Relaxed crystal structures

ZrF4·3H2O (P-1), relaxed in r2SCAN+rVV10:
{"group": "P-1", "cell": {"a": 5.791, "b": 6.537, "c": 7.552, "alpha": 75.72, "beta": 75.79, "gamma": 65.87}, "sites": [["Zr", "2i", 0.1129, 0.1512, 0.2817], ["O", "2i", 0.225, 0.7006, 0.8813], ["O", "2i", 0.3159, 0.3479, 0.3367], ["O", "2i", 0.4733, 0.0763, 0.7364], ["H", "2i", 0.2006, 0.7835, 0.9825], ["H", "2i", 0.2416, 0.5438, 0.9414], ["H", "2i", 0.2595, 0.4426, 0.4337], ["H", "2i", 0.3487, 0.0672, 0.6752], ["H", "2i", 0.3845, 0.163, 0.8382], ["H", "2i", 0.4891, 0.3354, 0.2719], ["F", "2i", 0.1604, 0.5863, 0.6046], ["F", "2i", 0.1623, 0.8998, 0.1498], ["F", "2i", 0.1691, 1.0044, 0.561], ["F", "2i", 0.2491, 0.2921, 0.0231]]}

HOF (P212121), relaxed in r2SCAN+rVV10:
{"group": "P2_12_12_1", "cell": {"a": 4.715, "b": 3.169, "c": 7.182}, "sites": [["O", "4a", 0.2329, 0.4095, 0.0629], ["H", "4a", 0.416, 0.2946, 0.0147], ["F", "4a", 0.2505, 0.258, 0.2511]]}

NF3 (Pnma), relaxed in r2SCAN+rVV10:
{"group": "Pnma", "cell": {"a": 6.253, "b": 7.261, "c": 4.56}, "sites": [["N", "4c", 0.0589, 0.25, 0.0153], ["F", "4c", 0.0963, 0.25, 0.7152], ["F", "8d", 0.1825, 0.1024, 0.106]]}

NF3 (P213), relaxed in r2SCAN+rVV10:
{"group": "P2_13", "cell": {"a": 6.138}, "sites": [["N", "4a", 0.0722, 0.0722, 0.0722], ["F", "12b", 0.1576, 0.872, 0.0123]]}

NOF3 (Pa-3), relaxed in r2SCAN+rVV10:
{"group": "Pa-3", "cell": {"a": 7.901}, "sites": [["N", "8c", 0.1491, 0.1491, 0.1491], ["O", "8c", 0.2332, 0.2332, 0.2332], ["F", "24d", 0.0409, 0.0276, 0.2326]]}

NOF3 (Pa-3), relaxed in r2SCAN:
{"group": "Pa-3", "cell": {"a": 8.218}, "sites": [["N", "8c", 0.1495, 0.1495, 0.1495], ["O", "8c", 0.2304, 0.2304, 0.2304], ["F", "24d", 0.0469, 0.0313, 0.2296]]}

OF (C2/c), relaxed in r2SCAN+rVV10:
{"group": "C2/c", "cell": {"a": 7.085, "b": 3.858, "c": 7.668, "beta": 96.63}, "sites": [["O", "8f", 0.0182, 0.7328, 0.3268], ["F", "8f", 0.1759, 0.0241, 0.3845]]}

NOF3 (Cc), relaxed in r2SCAN+rVV10:
{"group": "Cc", "cell": {"a": 8.32, "b": 4.2, "c": 8.246, "beta": 121.13}, "sites": [["N", "4a", 0.0158, 0.2071, 0.2432], ["O", "4a", 0.1017, 0.3669, 0.2024], ["F", "4a", 0.896, 0.3601, 0.298], ["F", "4a", 0.1184, 0.9918, 0.402], ["F", "4a", 0.8849, 0.9866, 0.1022]]}

NOF3 (P21/c), relaxed in r2SCAN+rVV10:
{"group": "P2_1/n", "cell": {"a": 8.238, "b": 4.176, "c": 8.223, "beta": 119.39}, "sites": [["N", "4e", 0.0096, 0.1558, 0.2646], ["O", "4e", 0.1018, 0.9926, 0.3889], ["F", "4e", 0.1016, 0.3751, 0.2002], ["F", "4e", 0.8852, 0.3739, 0.2863], ["F", "4e", 0.8811, 1.004, 0.0906]]}
